Relaxed structures: W3Ga on amorphous HfO2

The learned potential PET-MAD made the oxide and the electrode by melting and quenching. DFT then relaxed the atoms toward forces of 0.1 eV/Å.

A periodic stack of oxide and electrode (Ga18Hf42O84W55), relaxed in r2SCAN:
199
Lattice="10.5 0 0 0 10.5 0 0 0 27.0065" pbc="T T T"
Hf 2.225 4.825 0.069
O 7.847 4.972 0.16
Hf 8.316 0.496 0.29
Hf 1.386 1.234 0.313
Hf 6.088 3.666 0.406
Hf 0.498 8.155 0.779
O 9.899 1.59 0.908
O 10.305 4.434 0.949
O 1.827 6.645 1.083
O 9.288 9.402 1.207
O 1.575 9.807 1.367
O 6.735 10.492 1.358
O 7.551 7.269 1.545
O 4.259 10.091 1.788
O 5.925 4.948 1.892
O 5.755 2.352 1.972
Hf 8.82 5.572 1.957
O 2.555 4.487 2.109
O 1.593 2.028 2.217
O 10.195 7.159 2.403
Hf 10.142 2.815 2.616
O 8.249 3.686 2.615
Hf 8.446 8.501 2.908
Hf 1.48 6.03 3.053
Hf 5.704 0.474 3.184
Hf 2.717 9.921 3.176
Hf 6.327 3.754 3.413
O 10.457 4.722 3.451
Hf 2.827 3.062 3.584
O 3.75 1.245 3.663
O 1.965 7.948 3.732
O 8.192 6.515 3.795
O 9.663 1.5 3.941
O 7.178 9.648 4.01
O 4.439 9.338 4.183
O 6.635 1.918 4.443
O 4.553 3.774 4.443
O 2.362 5.022 4.621
O 9.511 8.762 4.605
O 1.412 10.303 4.711
O 1.353 2.67 4.949
O 7.053 4.559 5.222
Hf 0.109 1.05 5.617
Hf 8.672 5.881 5.571
Hf 0.964 8.364 5.553
O 0.252 6.352 5.733
O 5.003 6.516 5.849
Hf 4.565 8.41 5.923
O 9.415 3.95 5.995
Hf 1.028 4.393 6.038
Hf 8.05 9.453 6.019
Hf 7.577 2.735 6.119
O 8.54 0.922 6.223
Hf 4.605 4.653 6.257
O 2.68 8.385 6.505
O 6.148 9.377 6.576
O 8.292 7.454 6.75
O 10.362 9.675 6.77
O 5.805 3.153 6.987
O 2.801 4.37 7.106
Ga 2.774 1.038 8.1
Ga 0.49 2.419 8.172
Ga 8.469 7.552 8.743
Ga 8.531 3.385 8.799
W 0.189 10.157 8.754
Ga 5.678 3.486 8.967
W 2.822 3.757 9.15
Ga 4.74 5.882 9.374
Ga 5.569 9.877 9.477
Ga 1.313 7.823 9.674
W 7.615 5.242 10.114
W 2.925 9.826 10.103
W 9.468 1.51 10.194
W 8.066 9.801 10.165
W 4.232 1.7 10.274
Ga 1.624 1.571 10.366
W 6.862 1.693 10.523
W 0.268 3.981 10.506
W 6.549 7.485 10.595
W 2.32 5.645 10.816
W 9.872 6.83 11.055
W 4.021 7.783 11.281
W 0.148 9.872 11.341
W 5.431 4.612 11.733
W 2.864 3.222 12.24
W 5.632 9.915 12.181
Ga 8.037 8.565 12.374
W 2.835 0.074 12.451
W 0.461 2.135 12.537
W 8.271 3.219 12.504
W 1.498 7.901 12.576
W 5.475 2.077 12.719
W 8.051 5.864 12.696
W 8.45 0.603 12.84
W 0.355 5.125 12.892
W 3.384 5.679 13.241
W 5.84 7.261 13.33
Ga 0.339 10.332 13.826
W 6.261 4.661 14.123
W 9.699 7.989 14.159
W 3.714 8.385 14.256
Ga 4.602 0.396 14.65
Ga 2.148 1.413 14.645
W 6.768 9.49 14.647
W 9.917 2.476 14.828
W 7.168 2.137 14.868
W 1.767 3.901 14.897
W 9.26 5.047 15.031
W 1.492 6.455 15.056
W 4.464 2.993 15.263
W 4.443 6.096 15.699
W 1.623 9.255 15.784
W 9.04 10.231 15.751
W 7.187 7.026 15.869
W 9.915 7.372 16.599
W 4.777 8.978 16.566
W 8.554 2.88 16.912
W 6.161 4.164 16.865
W 6.218 0.953 16.961
W 0.523 1.132 17.032
W 3.444 1.248 16.955
W 0.415 4.41 17.171
W 2.478 7.24 17.215
W 3.135 4.5 17.298
W 7.578 8.895 17.589
Ga 8.39 5.402 17.769
W 5.535 6.786 17.842
Ga 8.656 0.754 18.184
W 0.15 9.424 18.218
Ga 2.807 9.62 18.204
W 4.761 2.77 18.514
Ga 1.871 2.639 18.699
Ga 0.526 6.466 18.749
O 8.079 8.547 19.518
O 7.495 5.537 19.575
O 10.342 6.305 20.527
O 5.214 7.253 20.515
O 0.045 9.64 20.488
O 2.143 1.829 20.637
O 4.79 2.687 20.742
Hf 7.193 7.149 20.699
Hf 2.062 10.341 20.727
Hf 8.436 10.284 20.661
O 7.319 1.586 20.794
Hf 7.358 3.739 20.877
O 9.235 3.655 21.061
O 2.196 8.268 21.29
Hf 0.414 4.564 21.449
O 4.056 10.112 21.388
O 6.689 9.653 21.48
Hf 0.197 7.912 21.66
Hf 5.613 0.974 21.776
O 2.494 4.802 21.772
Hf 4.197 8.16 21.909
O 7.159 5.574 22.034
O 8.612 8.143 22.029
Hf 3.07 2.897 22.066
O 0.882 2.87 22.63
O 9.085 0.295 22.663
O 1.622 0.125 22.85
O 6.917 3.191 22.894
O 0.517 6.024 22.968
O 4.245 1.747 23.258
O 4.623 5.823 23.428
O 6.464 0.531 23.541
O 5.674 8.311 23.454
Hf 7.587 9.329 23.531
Hf 0.046 1.321 23.586
O 2.986 7.725 23.628
O 0.222 8.472 23.579
Hf 6.509 5.04 23.843
Hf 2.497 5.574 23.813
O 2.935 3.675 24.132
Hf 1.854 9.357 24.529
O 9.321 2.566 24.642
Hf 7.284 1.961 24.671
O 8.564 5.286 24.701
Hf 10.053 6.898 24.784
O 8.232 7.917 24.834
O 5.926 3.501 25.141
Hf 4.611 7.438 25.064
Hf 4.044 2.438 25.306
O 8.156 0.074 25.359
O 0.788 0.457 25.351
O 0.726 5.26 25.428
O 6.037 6.059 25.588
O 3.598 9.18 25.631
O 3.194 6.073 25.71
O 0.956 8.13 25.838
O 5.676 1.236 25.965
Hf 9.513 4.053 26.101
O 5.915 8.469 26.423
O 3.256 1.035 26.543
O 1.406 3.034 26.483
Hf 7.461 7.052 26.571
O 7.811 2.501 26.705
O 9.528 6.876 26.832
O 4.072 3.765 26.877
Hf 4.881 10.169 26.947

A periodic stack of oxide and electrode (Ga18Hf42O84W55), relaxed in r2SCAN:
199
Lattice="10.5 0 0 0 10.5 0 0 0 27.0762" pbc="T T T"
Hf 2.654 7.705 0.079
O 6.917 1.019 0.196
Hf 2.842 2.044 0.309
O 8.497 3.553 0.572
Hf 6.533 2.936 0.714
O 4.186 6.557 0.794
Hf 5.349 10.331 0.762
O 9.793 5.691 1.004
Hf 6.155 6.609 0.961
O 1.097 8.55 1.026
O 1.805 5.978 1.075
O 6.615 8.673 1.187
O 3.781 9.058 1.241
O 1.863 0.748 1.523
O 4.662 1.901 1.512
O 9.22 8.439 1.453
Hf 10.48 3.782 1.583
Hf 10.455 10.215 1.787
Hf 3.406 4.92 1.891
O 2.062 3.267 2.028
O 5.536 4.597 2.041
Hf 0.256 7.019 2.211
O 10.149 1.899 2.34
O 7.48 6.335 2.362
O 7.007 2.47 2.703
O 5.544 10.338 2.822
O 8.593 10.358 2.845
Hf 7.68 8.466 3.028
O 0.44 5.146 3.282
O 2.19 7.692 3.326
Hf 3.874 8.985 3.32
Hf 1.909 1.594 3.48
Hf 7.008 4.652 3.611
O 5.481 7.8 3.57
Hf 5.3 1.694 3.706
O 0.85 10.235 3.712
O 3.388 5.379 3.754
O 9.45 7.595 3.84
Hf 8.685 1.625 3.871
O 8.792 3.73 4.039
O 3.497 2.715 4.124
O 3.538 0.308 4.29
O 0.607 2.392 4.746
O 5.719 3.639 4.759
O 6.882 1.139 4.944
O 7.196 6.131 4.883
O 7.447 8.749 5.026
Hf 0.168 4.277 5.054
Hf 2.547 6.691 5.106
O 3.692 8.395 5.409
O 9.346 0.526 5.454
Hf 0.36 9.536 5.564
Hf 3.967 3.906 5.733
O 0.733 7.507 5.706
Hf 5.686 7.488 5.683
O 1.992 4.733 5.806
Hf 8.873 7.049 5.81
O 4.428 5.925 5.978
O 9.522 5.229 6.375
Hf 7.643 10.341 6.377
O 5.644 9.556 6.586
O 1.77 10.317 6.563
Hf 3.736 10.478 6.598
O 4.193 1.969 6.666
O 9.246 8.867 6.791
O 7.186 7.099 7.039
Ga 8.817 5.006 8.427
Ga 6.831 3.543 8.464
Ga 2.598 5.714 8.626
W 5.865 9.378 8.69
W 4.876 1.732 8.822
Ga 9.98 1.012 8.851
W 8.973 8.91 8.9
W 6.956 6.975 8.995
W 7.45 0.877 9.317
Ga 0.564 4.398 9.524
W 4.075 7.729 9.475
Ga 1.31 7.91 9.543
W 5.016 5.218 9.632
Ga 3.073 10.467 9.555
W 3.06 3.485 10.067
W 9.658 6.662 10.307
W 8.861 3.036 10.36
W 0.97 2.041 10.723
W 5.983 2.758 10.949
W 10.337 9.855 10.871
W 7.229 5.39 11.134
W 5.432 10.272 11.086
W 7.771 8.636 11.165
W 2.105 5.7 11.378
W 2.839 8.75 11.573
W 5.368 7.287 11.703
W 3.668 1.558 11.809
W 7.706 0.921 11.984
Ga 4.534 4.546 12.232
W 10.11 4.691 12.158
W 0.487 7.731 12.447
W 1.514 0.239 12.75
W 9.96 1.867 12.75
W 7.689 3.588 13.044
W 2.145 3.526 13.116
W 8.513 6.829 13.164
W 3.336 6.7 13.413
W 6.731 9.405 13.546
W 9.381 9.633 13.596
W 4.189 9.712 13.557
W 5.32 2.302 13.842
W 6.157 5.764 14.006
W 0.954 5.738 14.333
W 1.915 8.729 14.614
W 3.029 1.261 14.819
W 8.065 1.31 14.753
W 9.879 3.517 14.775
W 3.87 4.452 15.067
W 0.411 0.682 15.249
Ga 8.398 5.509 15.416
W 4.758 7.725 15.434
W 7.357 7.944 15.515
W 10.056 7.915 15.485
W 5.834 0.072 15.768
W 6.746 3.377 15.9
W 1.67 3.158 16.052
W 2.563 6.566 16.365
W 3.37 9.78 16.534
Ga 8.626 9.974 16.664
Ga 5.891 5.766 16.819
W 4.408 2.328 16.895
W 0.133 5.151 16.896
W 9.527 2.109 17.06
Ga 0.846 9.607 17.401
W 7.008 1.564 17.627
Ga 8.721 6.943 17.571
W 8.328 4.303 17.828
Ga 3.323 4.542 17.851
W 2.43 1.263 18.067
Ga 0.954 7.261 18.348
Ga 5.019 0.078 18.447
Ga 0.752 3.324 18.536
Ga 8.656 1.777 19.652
O 7.894 4.405 19.784
O 2.726 0.916 20.176
O 0.262 6.877 20.162
Hf 8.649 6.352 20.304
O 7.794 8.094 20.353
O 5.418 10.086 20.662
Hf 1.372 2.223 20.874
O 1.995 4.173 21.061
O 9.985 1.835 21.228
Hf 6.615 3.779 21.316
O 4.843 2.72 21.371
O 6.914 5.775 21.534
Hf 4.147 0.678 21.71
Hf 1.18 6.011 21.778
Hf 6.98 9.181 21.77
O 9.657 5.515 21.949
O 9.068 9.897 22.178
O 3.195 6.072 22.417
O 2.546 2.009 22.543
Hf 3.482 3.899 22.48
O 7.948 3.214 22.611
O 5.437 8.068 22.736
Hf 8.718 1.281 22.778
O 3.192 9.58 22.808
O 6.813 0.514 22.866
O 1.08 7.623 23.03
O 5.456 4.459 23.166
O 8.047 7.835 23.173
Hf 6.584 6.479 23.386
O 1.075 4.696 23.471
Hf 9.476 4.405 23.588
Hf 9.994 8.717 23.577
Hf 3.532 7.661 23.653
O 4.579 0.971 23.818
O 10.005 2.515 23.998
O 0.605 10.364 24.277
O 3.279 3.846 24.458
O 7.808 5.216 24.507
Hf 2.912 0.161 24.592
O 8.412 0.758 24.819
O 5.016 6.482 24.763
Hf 6.307 0.836 24.952
Hf 5.025 4.457 25.257
O 10.145 5.101 25.408
O 9.496 8.401 25.422
O 3.101 8.826 25.391
Hf 10.384 1.281 25.538
Hf 1.668 4.657 25.474
O 2.39 6.451 25.465
O 1.908 1.573 25.614
O 6.041 2.755 25.636
O 6.334 9.553 25.856
O 4.116 0.673 26.368
Hf 8.515 5.332 26.524
O 7.607 7.092 26.648
Hf 8.206 9.086 26.711
O 6.402 4.91 26.822
O 0.736 3.202 26.879
O 3.536 3.971 26.889
O 9.7 0.174 27.067

A periodic stack of oxide and electrode (Ga18Hf42O84W55), relaxed in r2SCAN:
199
Lattice="10.5 0 0 0 10.5 0 0 0 26.7809" pbc="T T T"
O 5.201 3.691 0.131
O 0.418 6.122 0.118
Hf 0.448 4.12 0.186
Hf 0.884 0.504 0.486
O 3.061 7.408 0.531
O 0.438 8.999 0.555
Hf 4.714 5.88 0.671
O 9.154 0.549 0.784
Hf 7.509 3.748 0.769
O 8.854 7.273 0.778
Hf 3.355 3.05 1.041
O 7.21 9.146 0.954
O 6.735 5.555 1.102
O 5.215 0.514 1.478
Hf 1.158 7.417 1.55
O 9.426 3.621 1.788
Hf 4.081 9.14 1.84
O 1.536 3.613 1.918
O 2.325 10.158 1.923
O 5.309 7.459 1.985
O 3.93 4.837 2.108
Hf 7.329 7.364 2.064
O 7.127 2.414 2.195
O 0.504 1.258 2.358
Hf 8.987 1.505 2.672
O 3.992 2.345 2.907
O 0.376 6.15 2.957
O 2.757 7.835 3.01
Hf 5.783 1.296 3.294
O 0.256 8.707 3.276
O 7.58 0.261 3.401
Hf 0.416 4.14 3.607
O 7.046 5.875 3.71
O 4.744 9.923 3.69
Hf 1.186 10.416 3.706
Hf 4.051 4.056 4.05
O 7.921 8.097 3.962
O 9.085 2.979 4.197
O 2.205 4.869 4.376
O 9.853 0.514 4.509
O 5.984 3.297 4.534
Hf 10.001 7.324 4.644
O 4.606 5.852 4.659
Hf 2.763 6.85 4.689
Hf 7.76 4.441 4.918
O 1.006 2.588 4.983
O 9.6 5.32 4.974
O 2.532 0.23 5.222
Hf 6.105 7.096 5.155
Hf 7.99 9.91 5.265
O 6.088 0.866 5.377
O 1.16 7.34 5.647
O 4.099 8 5.679
Hf 4.519 9.945 5.706
O 3.824 3.184 5.881
O 6.369 8.924 6.013
Hf 9.587 2.093 6.099
O 9.34 8.578 6.113
O 6.811 5.721 6.411
Hf 2.301 1.959 6.483
O 7.817 3.103 6.455
Hf 5.68 2.5 6.61
O 8.597 0.571 6.754
O 4.26 1.042 7.019
O 0.541 2.542 7.49
Ga 10 9.166 7.906
W 6.051 5.381 8.316
Ga 1.754 10.289 8.457
Ga 3.469 4.114 8.674
Ga 3.635 6.838 8.851
W 3.822 1.37 9.056
Ga 6.253 10.479 9.408
W 0.86 2.813 9.553
W 5.96 3.063 9.642
Ga 10.029 6.811 9.595
Ga 8.565 2.787 9.727
W 5.967 7.603 9.84
Ga 9.937 0.524 9.897
W 8.301 8.881 9.907
W 3.859 9.483 10.037
W 7.672 5.6 10.286
W 1.571 8.291 10.286
W 1.965 5.532 10.493
W 4.871 5.062 10.879
W 10.067 4.622 10.995
W 1.83 0.96 11.128
W 3.299 3.105 11.13
W 7.781 0.372 11.629
W 4.992 1.121 11.6
W 3.761 7.354 11.594
W 7.307 3.551 12.04
W 5.888 9.004 12.016
W 8.519 7.555 12.052
W 10.423 9.485 12.063
W 9.722 2.091 12.214
W 1.114 6.945 12.68
W 2.82 9.643 12.698
W 1.238 3.64 12.847
W 6.137 6.242 12.794
W 3.286 5.313 13.224
W 9.143 5.221 13.322
Ga 3.329 1.675 13.502
W 5.139 3.531 13.719
W 0.91 0.941 13.885
W 8.896 10.065 13.993
W 5.452 0.033 14.143
W 7.427 1.874 14.177
W 3.932 7.989 14.28
Ga 9.54 7.463 14.509
W 6.872 8.033 14.519
W 9.927 3.239 14.907
W 1.13 8.872 14.859
W 7.179 4.769 15.063
W 1.418 5.93 15.134
W 2.664 3.424 15.325
W 4.608 5.94 15.587
W 2.913 10.483 15.662
W 10.402 1.016 16.231
W 7.462 10.396 16.176
W 5.157 1.186 16.407
W 9.258 5.63 16.474
W 7.912 2.708 16.609
Ga 5.193 3.67 16.612
W 5.162 8.902 16.595
W 9.568 8.658 16.82
W 7.28 7.304 16.872
W 2.775 7.859 17.023
W 0.664 3.904 17.124
Ga 2.232 1.839 17.425
W 2.896 5.133 17.762
W 1.116 9.718 17.911
Ga 7.056 4.919 18.004
W 0.68 6.742 17.963
Ga 4.995 6.817 18.168
Ga 8.87 0.401 18.334
Ga 3.718 10.295 18.36
Ga 6.915 9.391 18.548
Ga 9.758 2.606 18.758
O 3.28 4.686 19.746
O 1.126 10.164 19.864
O 0.533 6.375 19.989
O 5.135 6.907 20.053
O 3.651 0.717 20.151
Hf 1.256 4.442 20.178
Hf 5.277 4.914 20.561
Hf 0.773 8.328 20.741
O 9.177 8.28 20.709
O 5.665 2.954 20.934
O 1.167 2.552 21.045
Hf 7.6 9.425 21.166
Hf 1.936 0.768 21.428
O 7.432 0.918 21.406
O 7.25 4.97 21.386
O 2.687 8.221 21.423
O 5.573 9.527 21.371
Hf 5.215 1.027 21.495
O 9.915 4.482 21.493
Hf 8.998 6.378 21.731
Hf 4.525 7.826 21.723
O 7.222 7.572 22.212
Hf 7.393 3.069 22.254
O 4.791 5.811 22.344
O 0.745 9.842 22.348
O 1.996 4.63 22.537
O 0.14 7.318 22.538
O 3.607 0.749 22.696
Hf 0.4 3.431 22.959
O 6.06 1.892 23.237
O 1.334 1.715 23.477
O 9.01 2.496 23.499
O 8.604 5.866 23.627
Hf 6.458 6.319 23.686
O 4.989 8.015 23.74
O 6.591 4.24 23.864
Hf 0.752 8.669 23.995
O 3.64 3.196 24.398
Hf 2.588 5.051 24.439
O 2.077 7.091 24.455
Hf 2.915 1.175 24.585
O 0.664 4.413 24.743
O 2.481 9.65 24.823
Hf 5.538 2.912 24.923
O 9.664 8.032 25.02
O 4.863 1.004 25.323
Hf 9.041 1.462 25.259
Hf 3.705 8.035 25.259
O 7.799 10.277 25.326
O 10.417 10.422 25.309
O 4.397 5.999 25.367
O 7.099 6.817 25.494
Hf 8.998 6.228 25.595
O 7.22 2.176 26.139
O 8.878 4.31 26.188
O 0.076 2.23 26.304
O 2.532 4.385 26.507
Hf 6.163 0.062 26.554
O 4.762 9.125 26.595
Hf 8.979 9.151 26.638
O 2.567 1.519 26.662

A periodic stack of oxide and electrode (Ga18Hf42O84W55), relaxed in r2SCAN:
199
Lattice="10.5 0 0 0 10.5 0 0 0 26.2249" pbc="T T T"
Hf 8.618 9.033 0.037
Hf 5.675 6.726 0.289
O 1.684 0.152 0.433
O 4.388 0.373 0.387
O 6.76 8.619 0.798
O 1.426 5.122 0.91
O 9.708 7.45 0.867
O 1.797 7.852 1.036
O 4.745 3.311 1.195
O 6.812 1.111 1.302
O 2.202 2.669 1.314
O 7.101 5.641 1.373
O 10.204 1.998 1.566
O 9.388 4.568 1.632
O 4.296 6.551 1.67
O 9.285 9.799 1.779
O 3.64 9.334 1.874
Hf 5.67 9.989 2.133
Hf 2.654 0.814 2.171
Hf 0.707 3.797 2.295
Hf 8.588 1.18 2.462
Hf 10.473 8.182 2.615
O 4.56 1.041 2.893
Hf 3.253 7.621 2.874
O 1.307 9.827 2.938
Hf 5.505 2.921 3.021
O 7.499 2.925 2.998
Hf 8.038 5.036 3.274
O 9.134 6.835 3.475
O 7.253 10.345 3.508
O 5.837 4.832 3.642
O 1.408 7.013 3.561
O 2.064 4.294 3.704
O 5.092 8.694 3.69
O 2.023 1.562 3.946
O 9.708 3.913 4.092
O 9.505 1.075 4.35
O 3.704 6.827 4.747
O 9.896 9.006 4.679
O 4.782 2.609 4.899
Hf 0.989 10.376 4.851
Hf 1.92 5.688 5.154
O 7.58 5.806 5.184
O 2.683 9.48 5.338
Hf 7.92 10.406 5.363
Hf 2.676 2.737 5.536
Hf 5.35 5.5 5.48
Hf 9.013 7.214 5.545
Hf 4.557 8.889 5.62
Hf 9.886 2.746 5.764
O 3.516 4.624 5.927
O 5.886 10.46 5.922
O 7.779 1.824 6.036
O 1.059 3.896 6.005
O 0.264 6.452 6.096
O 0.846 1.415 6.184
O 5.554 7.296 6.465
O 8.101 8.747 6.539
Hf 5.761 1.988 6.662
O 5.974 4.092 6.809
O 3.691 1.79 7.053
W 0.139 6.345 8.143
Ga 8.112 5.581 8.307
Ga 5.617 7.821 8.312
Ga 3.389 9.108 8.391
Ga 8.308 2.482 8.502
W 8.711 8.146 8.508
Ga 2.662 6.574 8.559
Ga 5.728 4.33 8.688
Ga 1.988 4.03 8.864
W 3.642 1.863 9.048
Ga 7.811 0.075 9.152
W 10.026 4.053 9.443
Ga 10.476 10.481 9.489
W 6.127 1.895 9.87
W 0.796 8.103 10.083
W 5.479 9.721 10.223
W 6.52 6.632 10.383
W 3.976 4.258 10.521
Ga 9.226 6.344 10.466
W 2.614 10.292 10.504
W 7.584 4.09 10.626
W 3.922 7.489 10.652
W 1.307 2.178 10.872
W 1.583 5.729 11.044
W 9.077 1.632 11.074
W 8.542 8.998 11.077
W 4.248 1.614 11.632
W 10.087 4.296 12.055
W 0.248 10.122 12.202
W 6.588 0.458 12.455
W 5.645 3.713 12.578
W 6.511 7.9 12.628
W 2.071 8.21 12.596
W 9.867 7.219 12.703
W 2.677 3.601 12.844
W 4.246 6.135 12.764
W 7.646 5.532 12.93
W 4.369 9.484 12.855
W 2.406 0.754 13.226
W 8.024 2.654 13.258
Ga 0.136 2.124 13.411
W 8.647 9.7 13.744
W 1.53 5.67 13.883
W 4.75 1.787 14.261
W 9.701 4.618 14.793
W 8.254 7.084 15.012
W 3.177 7.599 14.989
W 0.359 7.928 14.958
W 6.128 9.187 14.964
W 0.763 0.056 15.13
W 3.803 4.561 15.241
W 5.67 6.456 15.154
W 7.104 1.133 15.293
W 1.942 2.631 15.326
W 6.77 3.954 15.335
W 3.517 10.363 15.637
W 9.417 2.185 15.943
W 8.967 9.828 16.236
W 1.16 5.627 16.49
W 4.542 2.29 16.755
W 8.415 5.236 17.022
W 1.873 8.713 16.955
Ga 4.752 8.357 17.154
Ga 7.246 7.825 17.271
W 7.226 2.545 17.436
Ga 9.908 7.486 17.434
Ga 6.095 0.086 17.454
Ga 3.452 6.307 17.516
W 1.523 1.272 17.595
Ga 5.597 4.809 17.567
Ga 2.518 3.822 17.787
W 10.277 3.606 17.862
W 3.522 10.469 18.263
O 0.123 7.995 19.251
O 0.775 1.353 19.677
O 3.275 3.741 19.777
O 9.742 3.424 19.872
Hf 7.213 7.166 19.877
O 2.982 9.088 19.851
O 8.678 5.778 20.03
Hf 0.987 9.722 19.952
O 4.457 0.766 20.094
O 6.883 9.128 20.169
Hf 2.69 1.915 20.309
O 5.289 7.071 20.453
O 5.981 3.969 20.574
O 7.755 1.999 20.684
Hf 3.979 5.399 20.67
Hf 4.819 9.18 20.651
O 9.609 10.303 20.656
O 2.092 6.006 20.782
Hf 0.254 6.661 20.803
Hf 7.972 4.143 21.014
Hf 9.863 1.81 21.168
Hf 5.754 2.024 21.211
O 8.656 7.755 21.576
O 2.05 0.365 21.675
O 0.92 8.372 21.693
Hf 8.024 9.675 21.768
O 3.878 2.302 22.041
O 6.013 0.005 22.064
O 1.111 2.784 22.305
O 10.15 5.781 22.544
O 4.028 8.758 22.47
O 9.065 3.287 22.598
O 4.375 5.156 22.57
O 7.269 5.409 22.559
O 8.839 0.711 22.817
O 6.452 2.814 23
Hf 2.051 9.312 23.029
Hf 2.619 1.775 23.519
Hf 8.494 6.837 23.49
O 7.205 8.595 23.539
Hf 0.256 4.141 23.711
Hf 5.741 4.618 23.814
Hf 5.43 9.576 23.891
O 1.04 0.431 24.069
Hf 8.035 1.939 24.11
O 3.509 10.477 24.22
O 1.73 5.316 24.646
O 6.414 0.688 24.691
O 9.614 8.085 24.704
O 1.881 8.189 24.709
O 4.1 2.804 24.767
O 1.577 2.847 24.957
O 9.62 5.548 24.969
O 7.065 6.089 24.989
O 9.561 2.988 25.092
O 4.749 8.288 25.373
O 6.97 3.35 25.463
O 4.595 5.304 25.471
O 9.019 0.443 25.558
Hf 0.318 1.345 25.808
Hf 0.751 6.819 25.763
Hf 5.461 1.932 26.08
Hf 2.92 4.137 26.061
Hf 3.027 9.227 26.105
Hf 8.286 4.723 26.218
